Relaxed structures from a DFT study of an O vacancy near the interface of HfO2/SiO2 on Si(001)

They can include metastable forms and reference structures, such as a clean host or a free molecule. Learned potentials proposed many of the starting structures, and made any amorphous part.

A reaction's end (H6Hf33O129Si122), relaxed in r2SCAN:
290
Lattice="10.8885 0 0 0 10.8885 0 1.0762 -0.3654 37.9438" pbc="T T T"
O 2.853 2.748 0.131
O 8.316 8.131 0.18
Si 9.466 9.281 0.245
Si 4.038 3.868 0.271
Si 1.594 1.748 0.408
Si 2.008 7.062 0.362
Si 4.103 9.405 0.404
Si 7.204 6.984 0.48
Si 7.517 1.812 0.554
Si 9.185 3.597 0.589
Si 0.245 8.163 1.528
Si 2.829 0.069 1.604
Si 5.678 2.796 1.639
Si 8.491 0.036 1.701
Si 3.035 5.48 1.707
Si 5.635 8.213 1.726
Si 0.103 2.785 1.841
Si 8.312 5.403 1.785
Si 4.272 1.399 2.967
Si 9.785 6.816 2.988
Si 1.529 9.55 2.988
Si 7.035 9.594 3.032
Si 6.927 4.123 3.147
Si 1.562 4.18 3.059
Si 4.344 6.826 3.117
Si 9.784 1.316 3.183
Si 5.63 0.049 4.375
Si 8.349 2.728 4.432
Si 2.928 2.762 4.368
Si 0.216 5.513 4.432
Si 2.913 8.211 4.376
Si 8.403 8.19 4.36
Si 0.257 -0.029 4.484
Si 5.646 5.49 4.524
Si 1.604 1.398 5.782
Si 6.979 1.388 5.776
Si 4.249 4.109 5.795
Si 9.732 4.117 5.768
Si 1.567 6.872 5.777
Si 7.056 6.861 5.798
Si 9.732 9.525 5.788
Si 4.283 9.567 5.756
Si 8.36 0.025 7.111
Si 0.211 2.755 7.128
Si 5.633 2.757 7.133
Si 2.909 5.501 7.132
Si 5.659 8.217 7.134
Si 2.948 0.044 7.155
Si 8.39 5.476 7.158
Si 0.203 8.188 7.159
Si 4.309 1.409 8.52
Si 9.711 1.392 8.478
Si 1.558 4.144 8.489
Si 6.993 4.112 8.496
Si 4.289 6.84 8.496
Si 9.739 6.838 8.534
Si 1.563 9.56 8.499
Si 7.022 9.576 8.501
Si 11.051 0.012 9.835
Si 2.949 2.814 9.837
Si 5.689 0.057 9.867
Si 8.339 2.74 9.856
Si 5.644 5.475 9.865
Si 11.093 5.474 9.883
Si 2.943 8.215 9.861
Si 8.362 8.208 9.878
Si 1.554 1.417 11.082
Si 9.677 4.121 11.198
Si 6.985 6.849 11.228
Si 1.575 6.854 11.22
Si 4.346 9.578 11.204
Si 7.015 1.391 11.294
Si 4.311 4.132 11.277
Si 9.694 9.572 11.273
Si 2.965 0.133 12.417
Si 11.048 2.693 12.442
Si 2.955 5.544 12.604
Si 8.34 5.5 12.586
Si 5.672 8.218 12.631
Si 11.097 8.208 12.584
Si 8.315 -0.004 12.708
Si 5.667 2.759 12.674
Si 1.512 4.085 13.72
Si 1.659 9.644 13.742
Si 9.77 1.363 13.94
Si 4.262 1.36 13.971
Si 7.014 4.154 14.035
Si 4.248 6.947 14.04
Si 9.721 6.863 13.956
Si 6.979 9.518 14.168
Si 2.59 2.571 15.098
Si 10.932 5.233 15.096
Si 0.546 0.216 15.163
Si 8.729 3.014 15.213
Si 3.251 8.782 15.218
Si 5.845 5.797 15.306
Si 5.064 10.424 15.263
Si 8.219 7.892 15.484
O 1.548 1.424 15.625
O 9.842 4.132 15.7
O 7.044 6.799 15.789
H 0.83 5.845 16.19
O 2.95 3.415 16.441
O 8.194 2.257 16.558
O 11.183 10.269 16.555
H 5.347 -0.049 16.667
O 5.085 5.411 16.696
O 2.427 8.606 16.66
O 8.88 8.174 16.967
Si 1.266 9.377 17.521
O 6.449 3.584 17.923
Si 7.858 2.792 18.047
Si 2.538 3.462 18.004
O 9.994 6.019 18.05
Si 5.287 4.691 18.118
O 1.033 4.084 18.205
Si 9.724 7.612 18.251
O 11.177 8.339 18.283
O 2.636 1.97 18.595
O 9.197 3.577 18.568
O 2.044 10.286 18.613
O 3.804 4.27 18.653
Si 10.458 4.621 18.738
O 7.485 1.573 19.009
O 5.925 5.652 19.257
Si 2.068 0.762 19.485
O 8.913 7.883 19.65
O 11.418 1.175 19.821
O 6.547 10.144 19.893
Si 7.521 0.524 20.218
O 10.63 4.895 20.32
O 9.098 0.116 20.358
O 2.919 0.571 20.84
Si 6.329 5.29 20.783
Si 10.344 0.92 20.971
O 7.773 4.641 21.097
Si 8.961 7.878 21.31
Hf 5.897 8.91 21.269
O 5.251 4.224 21.397
O 6.273 6.762 21.475
O 7.13 1.161 21.645
O 9.951 2.331 21.747
O 3.191 5.773 21.688
Hf 9.612 4.307 21.848
O 10.16 8.774 21.849
O 4.116 8.275 21.957
O 1.556 7.766 22.123
O 7.658 8.751 22.106
O 2.883 3.118 22.163
Si 3.869 4.381 22.187
O 10.99 0.221 22.281
Si 2.995 7.206 22.398
H 10.3 6.625 22.602
H 11.073 6.623 22.622
O 5.212 10.418 22.566
Hf 3.215 0.98 22.745
O 11.213 4.484 23.166
Hf 11.518 9.24 23.172
Hf 7.523 6.717 23.286
O 2.544 9.971 23.328
Hf 6.585 0.853 23.524
O 4.926 1.986 23.607
O 1.612 1.743 23.689
O 3.835 4.604 23.843
O 6.458 5.034 23.796
O 8.841 4.975 23.797
Hf 10.464 1.548 23.901
O 8.439 2.096 23.948
O 3.308 7.203 24.064
O 5.833 7.629 24.083
Hf 4.411 9.212 24.137
Hf 1.883 3.745 24.181
Hf 10.448 5.989 24.709
O 8.736 7.452 24.735
O 11.46 7.816 24.709
O 10.616 10.638 24.731
O 6.26 10.146 24.84
Hf 7.498 3.644 24.988
Hf 5.033 5.922 24.981
O 3.767 0.305 25.081
O 11.031 2.976 25.3
O 1.399 5.449 25.392
O 6.637 1.672 25.524
Hf 4.574 2.18 25.727
O 2.74 2.952 25.91
O 5.599 4 25.914
Hf 2.157 7.295 26.016
O 3.714 8.746 26.041
O 6.71 6.255 26.314
O 3.755 5.992 26.511
O 8.618 9.746 26.506
O 9.769 5.959 26.561
Hf 6.841 -0.251 26.727
Hf 8.312 7.567 26.739
Hf 10.535 10.398 26.794
O 1.473 0.733 26.863
O 8.006 3.752 26.885
O 1.298 9.102 26.881
Hf 3.044 10.45 26.919
O 9.941 1.414 27.09
Hf 0.95 2.666 27.184
O 4.732 0.866 27.355
O 6.494 8.82 27.538
Hf 6.519 4.905 27.886
O 9.997 7.911 27.978
O 1.931 6.858 28.067
O 7.278 1.116 28.178
O 10.4 3.902 28.194
O 2.253 3.764 28.325
Hf 8.878 2.492 28.373
O 4.916 3.649 28.437
Hf 3.39 5.444 28.494
O 8.037 6.159 28.533
Hf 9.965 5.843 28.732
O 5.234 6.378 28.84
O 2.794 9.687 28.875
O 10.621 10.297 28.877
Hf 0.846 8.492 28.975
Hf 5.61 1.856 29.199
O 0.933 1.843 29.352
O 7.299 3.458 29.398
Hf 5.775 8.324 29.375
O 5.424 10.48 29.674
O 3.733 1.491 29.888
O 11.058 6.929 30.108
Hf 2.363 2.95 30.209
O 9.282 1.868 30.267
O 2.915 5.093 30.383
O 7.388 8.198 30.359
Hf 3.618 10.35 30.528
Hf 10.899 0.469 30.583
O 9.541 4.654 30.729
O 4.42 8.459 30.887
O 0.931 9.347 30.884
O 5.853 2.491 31.234
Hf 7.932 3.233 31.389
O 1.948 0.847 31.604
O 1.056 3.676 31.653
Si 10.578 4.495 31.949
Si 7.713 8.393 31.93
O 3.503 3.364 32.075
O 7.076 4.916 32.071
Hf 11.166 7.857 32.136
O 2.399 7.199 32.25
O 9.174 7.832 32.196
O 9.882 0.079 32.275
O 7.463 9.939 32.311
Si 4.836 2.584 32.511
Hf 2.516 5.172 32.461
O 7.811 1.695 32.622
O 11.238 5.805 32.615
O 6.504 7.576 32.746
O 3.212 9.824 32.697
Si 8.408 0.235 32.92
O 4.264 1.1 32.88
O 4.727 5.929 32.943
Hf 4.061 7.939 32.95
Si 2.748 0.463 32.993
O 9.756 3.588 33.055
Si 6.378 5.925 33.087
O 5.445 3.303 33.842
O 11.196 8.715 33.922
O 1.927 0.769 34.314
O 2.435 5.197 34.423
O 8.258 0.061 34.544
O 7.186 5.828 34.502
Si 9.978 3.435 34.717
O 3.416 7.614 34.808
O 11.504 2.877 35.056
O 8.781 2.509 35.245
O 9.257 7.464 35.233
O 3.484 2.535 35.321
O 9.637 4.911 35.272
Si 1.952 1.953 35.435
Si 5.111 2.793 35.371
Si 2.44 6.454 35.437
Si 10.753 8.138 35.354
O 6.194 1.565 35.523
Si 8.485 6.057 35.465
Si 7.808 1.24 35.554
O 11.821 6.983 35.727
O 5.437 3.808 36.608
O 10.803 9.229 36.59
O 1.857 1.274 36.904
O 2.87 5.895 36.904
O 7.865 5.997 36.967
O 8.159 0.787 37.055
H 5.826 9.614 37.137
H 10.747 3.654 37.204
O 4.096 7.905 37.87

A reaction's end (H6Hf33O129Si122), relaxed in r2SCAN:
290
Lattice="10.8885 0 0 0 10.8885 0 1.0762 -0.3654 37.9438" pbc="T T T"
O 2.873 2.741 0.136
O 8.337 8.122 0.185
Si 9.478 9.281 0.245
Si 4.051 3.869 0.274
Si 1.611 1.745 0.413
Si 2.023 7.058 0.363
Si 4.124 9.395 0.389
Si 7.218 6.982 0.485
Si 7.532 1.811 0.555
Si 9.206 3.591 0.584
Si 0.265 8.165 1.521
Si 2.853 0.061 1.59
Si 5.699 2.799 1.635
Si 8.511 0.035 1.697
Si 3.054 5.479 1.706
Si 5.654 8.213 1.723
Si 0.124 2.784 1.842
Si 8.334 5.397 1.777
Si 4.298 1.391 2.95
Si 9.811 6.808 2.972
Si 1.557 9.545 2.976
Si 7.059 9.589 3.023
Si 6.954 4.118 3.14
Si 1.587 4.175 3.053
Si 4.37 6.82 3.11
Si 9.81 1.309 3.177
Si 2.958 2.753 4.35
Si 8.432 8.181 4.34
Si 5.658 0.045 4.358
Si 8.376 2.722 4.42
Si 0.241 5.51 4.418
Si 2.94 8.206 4.364
Si 0.288 -0.036 4.471
Si 5.676 5.485 4.513
Si 9.763 4.109 5.75
Si 4.316 9.561 5.737
Si 1.639 1.389 5.763
Si 7.009 1.377 5.758
Si 4.281 4.096 5.775
Si 1.596 6.863 5.758
Si 7.091 6.855 5.778
Si 9.764 9.511 5.766
Si 2.987 0.038 7.133
Si 8.393 0.009 7.082
Si 0.248 2.747 7.103
Si 5.667 2.747 7.112
Si 2.939 5.489 7.105
Si 8.426 5.469 7.136
Si 0.236 8.179 7.137
Si 5.697 8.211 7.108
Si 9.752 1.373 8.437
Si 4.348 1.399 8.501
Si 1.596 4.132 8.466
Si 7.031 4.101 8.466
Si 4.327 6.828 8.454
Si 9.78 6.824 8.511
Si 1.605 9.55 8.468
Si 7.061 9.564 8.479
Si 5.729 0.045 9.844
Si 11.098 0.005 9.796
Si 8.384 2.718 9.806
Si 2.991 2.807 9.814
Si 5.675 5.464 9.824
Si 2.99 8.201 9.819
Si 8.404 8.194 9.85
Si 11.135 5.46 9.859
Si 1.6 1.404 11.053
Si 9.722 4.083 11.153
Si 1.635 6.84 11.182
Si 7.018 6.827 11.182
Si 4.384 9.556 11.169
Si 9.753 9.559 11.226
Si 7.065 1.388 11.253
Si 4.351 4.133 11.251
Si 3.004 0.111 12.382
Si 11.107 2.685 12.418
Si 8.357 5.442 12.513
Si 11.163 8.195 12.53
Si 8.383 -0.005 12.644
Si 5.716 2.759 12.63
Si 3.005 5.545 12.593
Si 5.714 8.195 12.59
Si 1.568 4.076 13.71
Si 1.711 9.625 13.727
Si 9.768 6.796 13.811
Si 9.829 1.348 13.903
Si 4.321 1.351 13.906
Si 7.044 4.137 14.023
Si 4.304 6.943 14.04
Si 7.052 9.513 14.071
Si 10.942 5.209 15.047
Si 0.605 0.212 15.139
Si 2.67 2.555 15.063
Si 8.758 2.973 15.177
Si 3.366 8.835 15.183
Si 5.177 10.444 15.187
Si 5.903 5.801 15.32
Si 8.3 7.858 15.294
O 1.613 1.421 15.582
O 9.856 4.11 15.671
O 7.121 6.812 15.724
H 0.788 5.883 16.141
O 3.077 3.356 16.421
O 8.222 2.164 16.499
H 5.458 -0.032 16.593
O 11.268 10.295 16.552
O 9.116 8.132 16.687
O 2.643 8.794 16.683
O 5.201 5.477 16.76
Si 1.383 9.428 17.506
O 6.411 3.455 17.8
Si 7.838 2.698 17.977
Si 2.576 3.446 17.96
O 1.046 4.051 18.032
Si 9.88 7.616 18.018
Si 5.344 4.626 18.12
O 10.009 5.994 18.087
O 11.384 8.21 18.087
O 9.145 3.554 18.47
O 2.632 1.981 18.621
O 3.83 4.276 18.628
Si 10.469 4.526 18.639
O 1.96 10.328 18.72
O 7.465 1.507 18.985
O 6.092 5.434 19.323
O 9.034 8.227 19.279
Si 2.038 0.823 19.567
O 11.414 1.318 19.939
O 6.667 10.075 20.064
O 10.713 4.597 20.224
Si 7.492 0.578 20.303
O 9.085 0.314 20.545
O 2.9 0.628 20.913
Si 6.311 5.223 20.906
H 9.753 6.621 20.853
Si 9.293 8.013 20.871
Si 10.364 1.084 21.123
Hf 5.97 8.741 21.337
O 5.281 4.093 21.477
O 7.841 4.97 21.451
O 6.01 6.64 21.592
O 10.29 8.961 21.628
O 6.988 1.287 21.659
O 3.26 5.758 21.686
O 7.909 8.151 21.788
Hf 9.816 4.506 21.922
O 4.067 8.31 21.88
O 10.002 2.472 21.979
O 2.821 3.158 22.219
Si 3.878 4.362 22.238
O 1.512 7.68 22.157
O 11.02 0.309 22.385
Si 2.992 7.196 22.373
O 5.51 10.193 22.62
Hf 3.082 1.047 22.844
H 9.566 6.472 22.822
Hf 11.54 9.219 23.136
O 11.343 4.846 23.157
Hf 7.591 6.517 23.249
O 2.55 9.957 23.308
Hf 6.552 0.848 23.564
O 4.864 1.931 23.614
O 1.552 1.837 23.787
O 3.839 4.605 23.891
O 6.464 4.972 23.896
Hf 10.405 1.531 24.045
O 8.879 4.685 24.033
O 3.327 7.214 24.047
O 5.89 7.599 24.024
O 8.376 1.886 24.052
Hf 4.422 9.172 24.138
Hf 1.849 3.841 24.249
Hf 10.355 6.027 24.737
O 11.408 7.827 24.673
O 8.595 7.354 24.805
O 10.62 10.58 24.768
O 6.151 10.152 24.95
Hf 5.047 5.942 25.025
O 3.658 0.344 25.08
Hf 7.476 3.556 25.072
O 10.983 3.082 25.307
O 1.332 5.486 25.493
O 6.544 1.659 25.585
Hf 4.517 2.184 25.765
O 2.697 3.009 25.951
O 5.556 4 25.99
Hf 2.115 7.309 26.017
O 3.686 8.761 26.034
O 6.624 6.276 26.403
O 3.717 6.018 26.517
O 8.563 9.738 26.524
O 9.735 6.002 26.637
Hf 8.245 7.559 26.805
Hf 10.478 10.391 26.82
Hf 6.787 10.624 26.794
O 1.414 0.762 26.878
O 1.248 9.108 26.883
Hf 2.981 10.46 26.913
O 9.875 1.433 27.038
O 7.963 3.746 26.957
Hf 0.907 2.701 27.202
O 4.656 0.87 27.381
O 6.453 8.808 27.594
Hf 6.466 4.894 27.941
O 9.94 7.95 28.04
O 1.907 6.899 28.083
O 7.235 1.114 28.226
O 10.353 3.9 28.227
O 2.203 3.792 28.345
Hf 8.846 2.475 28.407
O 4.865 3.649 28.509
Hf 3.338 5.474 28.507
O 7.986 6.16 28.588
Hf 9.919 5.848 28.765
O 5.18 6.376 28.885
O 2.744 9.703 28.876
O 10.59 10.332 28.901
Hf 11.692 8.501 28.992
Hf 5.566 1.854 29.242
O 0.901 1.862 29.37
O 7.272 3.448 29.438
Hf 5.73 8.315 29.42
O 5.372 10.475 29.695
O 3.692 1.491 29.926
O 11.038 6.929 30.129
Hf 2.337 2.97 30.221
O 9.257 1.868 30.302
O 2.867 5.114 30.398
O 7.351 8.201 30.391
Hf 3.558 10.347 30.538
Hf 10.877 0.483 30.611
O 9.513 4.654 30.76
O 4.365 8.459 30.912
O 0.912 9.354 30.9
O 5.83 2.478 31.266
Hf 7.906 3.236 31.421
O 1.915 0.849 31.632
O 1.034 3.676 31.676
Si 10.555 4.495 31.973
Si 7.687 8.398 31.958
O 3.487 3.38 32.082
O 7.044 4.921 32.088
Hf 11.142 7.857 32.147
O 9.149 7.837 32.218
O 9.86 0.077 32.298
O 2.37 7.206 32.28
O 7.437 9.945 32.335
Si 4.807 2.589 32.533
Hf 2.492 5.18 32.476
O 11.213 5.806 32.636
O 7.791 1.699 32.656
O 3.186 9.831 32.722
O 6.475 7.584 32.775
Si 8.387 0.236 32.943
O 4.23 1.114 32.919
Si 2.72 0.467 33.017
O 4.7 5.937 32.964
Hf 4.033 7.947 32.976
O 9.737 3.585 33.08
Si 6.35 5.93 33.107
O 5.427 3.311 33.858
O 11.185 8.714 33.934
O 1.901 0.771 34.34
O 2.41 5.194 34.439
O 7.169 5.829 34.517
O 8.243 0.057 34.567
Si 9.963 3.436 34.739
O 3.39 7.616 34.833
O 11.489 2.881 35.078
O 9.241 7.468 35.243
O 3.469 2.543 35.339
O 8.768 2.509 35.272
O 9.622 4.912 35.29
Si 5.098 2.797 35.384
Si 10.739 8.138 35.364
O 6.18 1.567 35.54
Si 1.939 1.959 35.453
Si 8.47 6.06 35.475
Si 2.418 6.45 35.453
Si 7.793 1.239 35.571
O 11.8 6.979 35.748
O 5.435 3.818 36.612
O 10.799 9.236 36.592
O 1.856 1.276 36.921
O 2.858 5.886 36.915
O 7.855 6.002 36.978
O 8.147 0.779 37.069
H 5.848 9.597 37.12
H 10.775 3.654 37.205
O 4.12 7.889 37.861

A reaction's end (H6Hf33O129Si122), relaxed in r2SCAN:
290
Lattice="10.8885 0 0 0 10.8885 0 1.0762 -0.3654 37.9438" pbc="T T T"
O 2.883 2.76 0.12
O 8.343 8.135 0.17
Si 9.482 9.296 0.235
Si 4.061 3.887 0.254
Si 1.623 1.761 0.395
Si 2.03 7.079 0.362
Si 4.135 9.414 0.399
Si 7.538 1.821 0.544
Si 7.224 6.992 0.46
Si 9.213 3.6 0.58
Si 0.266 8.178 1.519
Si 2.857 0.079 1.592
Si 5.702 2.809 1.624
Si 8.511 0.044 1.693
Si 3.058 5.489 1.699
Si 5.663 8.216 1.72
Si 0.131 2.789 1.834
Si 8.335 5.409 1.766
Si 4.301 1.406 2.954
Si 9.81 6.819 2.972
Si 1.558 9.557 2.977
Si 7.062 9.595 3.025
Si 6.956 4.128 3.133
Si 1.591 4.183 3.051
Si 4.373 6.827 3.109
Si 9.813 1.317 3.174
Si 8.432 8.188 4.348
Si 5.657 0.051 4.362
Si 8.377 2.73 4.418
Si 2.958 2.763 4.358
Si 0.241 5.516 4.418
Si 2.94 8.213 4.365
Si 0.286 -0.029 4.475
Si 5.676 5.489 4.514
Si 4.313 9.566 5.744
Si 1.636 1.395 5.771
Si 7.01 1.386 5.763
Si 4.282 4.104 5.787
Si 9.762 4.114 5.755
Si 1.596 6.87 5.763
Si 7.088 6.858 5.787
Si 9.763 9.519 5.777
Si 2.98 0.04 7.144
Si 8.389 0.018 7.095
Si 5.665 2.748 7.125
Si 0.241 2.75 7.114
Si 2.938 5.496 7.117
Si 8.422 5.471 7.147
Si 0.234 8.182 7.149
Si 5.688 8.213 7.119
Si 4.341 1.397 8.515
Si 9.745 1.38 8.46
Si 1.593 4.134 8.475
Si 7.028 4.103 8.484
Si 4.319 6.835 8.479
Si 9.777 6.826 8.524
Si 1.597 9.553 8.489
Si 7.053 9.57 8.487
Si 11.088 0.009 9.823
Si 8.375 2.722 9.838
Si 2.98 2.804 9.829
Si 5.669 5.463 9.844
Si 5.717 0.038 9.863
Si 11.133 5.458 9.872
Si 2.976 8.206 9.851
Si 8.396 8.201 9.857
Si 1.591 1.408 11.083
Si 9.725 4.088 11.181
Si 1.619 6.835 11.211
Si 7.014 6.837 11.193
Si 4.371 9.56 11.207
Si 9.733 9.561 11.249
Si 7.047 1.38 11.278
Si 4.341 4.124 11.267
Si 2.996 0.124 12.425
Si 11.096 2.68 12.459
Si 8.368 5.472 12.525
Si 2.996 5.53 12.612
Si 5.699 8.18 12.617
Si 11.134 8.19 12.556
Si 8.356 -0.015 12.679
Si 5.695 2.747 12.658
Si 1.559 4.081 13.749
Si 1.696 9.609 13.736
Si 9.804 1.335 13.94
Si 9.74 6.823 13.882
Si 4.295 1.366 13.979
Si 7.054 4.149 13.994
Si 4.304 6.905 14.069
Si 7.011 9.5 14.112
Si 2.621 2.562 15.143
Si 10.942 5.23 15.082
Si 0.581 0.177 15.16
Si 8.751 3.009 15.174
Si 3.325 8.774 15.194
Si 5.123 10.416 15.229
Si 5.904 5.741 15.348
Si 8.242 7.862 15.378
O 1.575 1.394 15.583
O 9.859 4.12 15.684
O 7.079 6.788 15.813
H 0.797 5.879 16.186
O 8.148 2.277 16.505
H 5.416 -0.085 16.64
O 2.914 3.312 16.556
O 11.277 10.274 16.586
O 5.215 5.236 16.743
O 2.55 8.63 16.661
O 9.021 8.212 16.784
Si 1.39 9.387 17.527
Si 7.858 2.706 18.029
O 6.347 3.297 18.097
Si 2.439 3.428 18.103
O 9.929 6.056 18.056
Si 9.808 7.666 18.096
O 0.97 4.161 18.217
Si 5.286 4.523 18.187
O 11.295 8.294 18.211
O 9.103 3.628 18.525
O 2.156 10.268 18.646
O 3.775 4.188 18.711
O 2.302 1.99 18.795
Si 10.379 4.653 18.754
O 7.745 1.354 18.906
O 6.01 5.483 19.288
O 8.943 8.145 19.409
Si 2.023 0.653 19.664
O 6.42 10.054 19.84
O 11.327 0.631 20.094
Si 7.357 0.444 20.151
O 10.511 4.899 20.335
O 8.913 10.626 20.489
Si 9.035 8.928 20.811
Si 6.298 5.287 20.864
O 2.93 0.577 20.966
Si 10.161 0.797 21.156
Hf 5.761 8.789 21.24
O 9.673 2.313 21.253
O 7.83 5.07 21.41
O 7.068 1.172 21.526
O 5.287 4.155 21.464
O 6.048 6.752 21.501
O 10.392 8.832 21.564
O 3.249 5.717 21.749
O 7.791 8.531 21.803
Hf 9.682 4.157 21.925
O 3.926 8.275 21.882
H 10.575 6.672 22.137
O 2.799 3.125 22.167
Si 3.875 4.305 22.256
H 9.825 6.568 22.281
O 1.393 7.524 22.316
Si 2.907 7.129 22.437
O 5.405 10.206 22.542
O 10.362 0.227 22.638
Hf 3.054 1.115 22.964
O 11.224 4.546 23.135
Hf 7.499 6.621 23.204
Hf 11.455 9.209 23.25
O 2.411 9.914 23.313
O 5.019 1.909 23.384
Hf 6.611 0.812 23.471
O 1.236 1.737 23.655
O 8.838 4.908 23.844
O 6.443 5.042 23.822
O 8.494 2.104 23.877
O 3.895 4.5 23.92
O 5.868 7.61 23.991
O 3.333 7.187 24.082
Hf 4.339 9.205 24.099
Hf 1.877 3.614 24.271
Hf 10.331 1.415 24.505
O 8.696 7.385 24.646
Hf 10.47 5.906 24.743
O 11.396 7.754 24.73
O 3.633 0.338 24.947
O 6.095 10.163 24.851
O 10.714 10.372 24.907
Hf 7.457 3.613 24.981
Hf 5.019 5.941 25.004
O 6.6 1.691 25.408
Hf 4.421 2.292 25.428
O 10.972 3.142 25.447
O 1.434 5.46 25.418
O 5.593 4.045 25.964
Hf 2.141 7.298 26.04
O 3.681 8.798 26.011
O 2.652 2.982 26.107
O 6.676 6.302 26.307
O 8.458 9.733 26.391
O 3.769 6.048 26.553
O 9.79 6.005 26.597
Hf 6.651 -0.237 26.708
Hf 8.261 7.6 26.674
O 9.746 1.314 26.782
O 8.008 3.767 26.848
O 1.332 0.742 26.868
O 1.295 9.089 26.904
Hf 10.386 10.182 26.896
Hf 2.97 10.53 26.857
O 4.684 0.862 27.257
Hf 0.978 2.703 27.287
O 6.436 8.814 27.53
O 9.975 8.134 27.841
Hf 6.493 4.921 27.862
O 7.21 1.111 28.136
O 1.926 6.89 28.105
O 10.321 3.862 28.209
Hf 8.823 2.41 28.261
O 2.171 3.887 28.432
O 4.863 3.745 28.499
Hf 3.412 5.494 28.543
O 8.037 6.205 28.499
Hf 9.935 5.814 28.703
O 2.759 9.748 28.84
O 5.262 6.409 28.86
O 10.603 10.371 28.933
Hf 0.866 8.523 28.975
Hf 5.533 1.886 29.104
O 7.305 3.455 29.309
O 0.94 1.887 29.364
Hf 5.779 8.353 29.376
O 5.391 10.505 29.638
O 3.699 1.516 29.854
O 10.964 6.988 30.05
O 9.256 1.865 30.188
Hf 2.373 3 30.248
O 7.41 8.251 30.343
O 2.951 5.156 30.439
Hf 3.591 10.37 30.497
Hf 10.9 0.525 30.605
O 9.538 4.661 30.722
O 4.39 8.479 30.865
O 0.962 9.372 30.885
O 5.836 2.522 31.174
Hf 7.912 3.246 31.306
O 1.96 0.883 31.61
O 1.054 3.706 31.67
Si 7.714 8.43 31.918
Si 10.567 4.52 31.951
O 7.067 4.928 32.028
O 3.505 3.386 32.095
Hf 11.161 7.893 32.13
O 9.172 7.876 32.206
O 9.872 0.122 32.278
O 2.389 7.23 32.265
O 7.45 9.973 32.307
Si 4.858 2.609 32.484
Hf 2.516 5.203 32.479
O 7.803 1.736 32.578
O 11.228 5.843 32.59
O 6.503 7.595 32.714
O 3.226 9.852 32.693
Si 8.39 0.277 32.903
O 4.293 1.124 32.865
O 4.731 5.953 32.945
Hf 4.064 7.966 32.937
Si 2.776 0.492 32.987
O 9.765 3.612 33.062
Si 6.385 5.941 33.056
O 5.47 3.322 33.821
O 11.201 8.748 33.913
O 1.955 0.795 34.309
O 2.428 5.226 34.439
O 8.247 0.105 34.526
O 7.215 5.846 34.463
Si 9.991 3.46 34.716
O 3.43 7.643 34.805
O 11.516 2.896 35.055
O 9.268 7.49 35.223
O 8.791 2.54 35.252
O 3.498 2.574 35.31
O 9.658 4.938 35.274
Si 10.76 8.171 35.347
Si 1.971 1.981 35.426
Si 5.125 2.827 35.353
Si 8.498 6.08 35.444
Si 2.451 6.491 35.441
O 6.202 1.598 35.528
Si 7.815 1.272 35.552
O 11.835 7.028 35.733
O 5.449 3.842 36.593
O 10.804 9.262 36.583
O 1.883 1.295 36.894
O 2.88 5.921 36.904
O 7.87 6.023 36.945
O 8.175 0.8 37.046
H 5.862 9.618 37.132
H 10.782 3.656 37.197
O 4.126 7.915 37.87
